Relaxed surfaces of Co5Te8 (P-3m1)

Miller indices refer to the conventional cell with roughly a = 7.7 Å, c = 5.4 Å. A slab's termination, or an adsorbate's site, needn't be the most stable one. Unless it was free, the lattice is the bulk crystal's, which may come from another functional.

A (0001) slab (20 Co and 32 Te atoms, net moment 9.1 μB), relaxed in r2SCAN:
52
Lattice="7.7012 0 0 0 13.3389 0 0 0 25.2022" pbc="T T F"
Co 0 13.329 7.436
Te 0 11.069 8.549
Te 1.947 1.129 8.554
Te 5.754 1.129 8.554
Te 0 4.472 8.565
Te 3.851 4.457 8.578
Te 1.915 7.786 8.571
Te 5.786 7.786 8.571
Te 3.851 11.093 8.558
Co 1.938 3.341 9.9
Co 5.763 3.341 9.9
Co 0 6.722 9.903
Co 3.851 6.676 9.887
Co 1.918 9.989 9.894
Co 5.783 9.989 9.894
Co 0 13.334 9.928
Co 3.851 13.319 9.889
Te 1.913 5.555 11.11
Te 5.788 5.555 11.11
Te 3.851 8.902 11.113
Te 3.851 2.228 11.186
Te 0 2.256 11.162
Te 0 8.895 11.185
Te 1.949 12.213 11.157
Te 5.752 12.213 11.157
Co 0 0.023 12.611
Co 3.851 6.646 12.592
Te 0 4.441 14.016
Te 3.851 4.413 14.041
Te 1.902 7.795 14.045
Te 5.8 7.795 14.045
Te 3.851 11.113 14.017
Te 1.938 1.115 14.092
Te 5.764 1.115 14.092
Te 0 11.106 14.089
Co 1.913 3.328 15.302
Co 5.789 3.328 15.302
Co 0 6.689 15.313
Co 3.851 6.674 15.274
Co 1.932 10.02 15.309
Co 5.769 10.02 15.309
Co 0 13.332 15.315
Co 3.851 13.287 15.299
Te 0 2.213 16.624
Te 3.851 2.198 16.637
Te 1.904 5.541 16.648
Te 5.798 5.541 16.648
Te 0 8.915 16.644
Te 1.935 12.222 16.631
Te 5.766 12.222 16.631
Te 3.851 8.939 16.653
Co 3.851 6.679 17.766

A (0001) slab (10 Co and 16 Te atoms, net moment 4.7 μB), relaxed in r2SCAN with the first 13 atoms held:
26
Lattice="7.7012 0 0 -3.8506 6.6694 0 0 0 23.7647" pbc="T T F"
Co 0 0 9.866
Co 3.851 0 9.866
Co -1.925 3.335 9.866
Co 1.925 3.335 9.866
Te 0 2.24 11.13
Te -1.91 5.549 11.13
Te 1.91 5.549 11.13
Te 3.851 2.223 11.164
Co 0 0 12.601
Te 0 4.446 14.039
Te 1.94 1.12 14.072
Te 5.761 1.12 14.072
Te 3.851 4.429 14.072
Co 0 0 7.39
Te 1.953 1.127 8.519
Te 5.749 1.127 8.519
Te 0 4.446 8.547
Te 3.851 4.415 8.519
Co 0 0 15.296
Co -1.896 3.352 15.283
Co 1.896 3.352 15.283
Co 0 6.635 15.283
Te 0 2.233 16.611
Te 3.851 2.223 16.63
Te -1.916 5.553 16.611
Te 1.916 5.553 16.611

A (10-10) slab (10 Co and 16 Te atoms, net moment 7.2 μB), relaxed in r2SCAN:
26
Lattice="5.4711 0 0 0 7.7012 0 0 0 27.5989" pbc="T T F"
Te 1.566 4.029 8.28
Te 1.615 7.457 8.252
Te 4.376 1.924 9.139
Te 4.329 5.776 9.222
Co 1.838 1.859 9.392
Co 0.198 3.801 10.431
Co 0.166 7.697 10.378
Co 2.896 4.02 10.482
Te 1.351 5.798 11.583
Te 1.435 1.919 11.758
Te 4.257 0.029 12.556
Te 4.308 3.85 12.617
Co 0.022 5.783 13.749
Co 5.449 1.932 13.85
Te 1.163 0 14.982
Te 1.214 3.88 15.043
Te 4.036 5.769 15.841
Te 4.12 1.948 16.016
Co 2.575 0.169 17.117
Co 5.305 3.846 17.221
Co 5.273 7.652 17.168
Co 3.634 5.71 18.207
Te 1.142 1.925 18.377
Te 1.095 5.774 18.46
Te 3.905 0.179 19.319
Te 3.856 3.607 19.347

A (01-12) slab (25 Co and 40 Te atoms, net moment 11.4 μB), relaxed in r2SCAN with the first 26 atoms held:
65
Lattice="7.7012 0 0 0 14.4173 0 0 0 27.173" pbc="T T F"
Te 0 0.483 11.195
Te 3.851 0.512 11.219
Co 0 3.114 11.706
Co 0 10.323 11.706
Co 3.851 10.323 11.706
Te 0 5.745 12.216
Te 3.851 5.717 12.192
Te 1.91 11.839 12.45
Te 5.791 11.839 12.45
Co 1.925 7.238 12.971
Co 5.776 7.238 12.971
Te 1.94 2.636 13.492
Te 5.761 2.636 13.492
Te 3.851 8.73 13.726
Te 0 8.759 13.75
Co 0 4.152 14.236
Co 3.851 4.152 14.236
Co 3.851 11.361 14.236
Te 0 13.963 14.723
Te 3.851 13.992 14.747
Te 1.94 5.669 14.981
Te 5.761 5.669 14.981
Co 1.925 1.067 15.502
Co 5.776 1.067 15.502
Te 1.91 10.883 16.023
Te 5.791 10.883 16.023
Te 0 3.733 7.211
Te 3.851 3.69 7.162
Co 1.928 5.165 8.12
Co 5.773 5.165 8.12
Te 3.851 6.859 8.236
Te 1.934 0.571 8.411
Te 5.767 0.571 8.411
Te 0 6.647 8.725
Co 0 2.097 9.248
Co 3.851 2.079 9.26
Co 3.851 9.123 9.426
Te 3.851 11.823 9.6
Te 0 11.894 9.636
Te 1.947 3.572 9.976
Te 5.754 3.572 9.976
Co 1.945 13.419 10.442
Co 5.756 13.419 10.442
Te 1.873 8.78 10.933
Te 5.828 8.78 10.933
Te 0 2.594 16.282
Te 3.851 2.599 16.311
Co 0 5.236 16.721
Co 3.851 12.369 16.687
Co 0 12.392 16.751
Te 3.851 7.838 17.075
Te 0 7.894 17.164
Te 1.841 13.995 17.605
Te 5.86 13.995 17.605
Co 1.952 9.277 17.952
Co 5.75 9.277 17.952
Te 1.898 4.838 18.635
Te 5.803 4.838 18.635
Te 0 10.81 18.809
Te 3.851 10.727 18.942
Co 3.851 13.233 18.911
Co 3.851 6.384 19.007
Co 0 6.399 19.078
Te 1.943 7.728 20.056
Te 5.758 7.728 20.056

A (01-11) slab (15 Co and 24 Te atoms, net moment 7.4 μB), relaxed in r2SCAN with the first 13 atoms held:
39
Lattice="7.7012 0 0 -3.8506 8.6264 0 0 0 25.4005" pbc="T T F"
Te 3.851 7.835 11.36
Te 0 7.87 11.375
Co 1.925 0.892 11.659
Co 5.776 0.892 11.659
Co 0 5.205 11.659
Te 0 2.54 11.942
Te 3.851 2.574 11.957
Te -1.94 5.272 13.506
Te 1.94 5.272 13.506
Co 0 6.94 13.773
Co 3.851 6.94 13.773
Te -1.94 8.608 14.041
Te 1.94 8.608 14.041
Te 0 4.255 7.075
Te 3.851 4.355 7.077
Te 3.851 7.682 7.257
Co -1.919 6.001 7.535
Co 1.919 6.001 7.535
Co 0 1.604 7.739
Te 0 7.598 7.719
Te 1.977 1.765 9.263
Te 5.724 1.765 9.263
Co 0 3.479 9.568
Co 3.851 3.498 9.555
Te -1.937 5.12 9.833
Te 1.937 5.12 9.833
Te 0 2.703 15.439
Te 3.851 2.76 15.496
Co 3.851 0.084 15.836
Co -1.908 4.328 15.84
Co 1.908 4.328 15.84
Te 0 6.034 16.202
Te 3.851 6.047 16.208
Co 0 1.865 17.705
Te 1.953 0.283 17.78
Te 5.748 0.283 17.78
Co 3.851 1.903 17.761
Te 1.91 3.467 18.301
Te 5.791 3.467 18.301
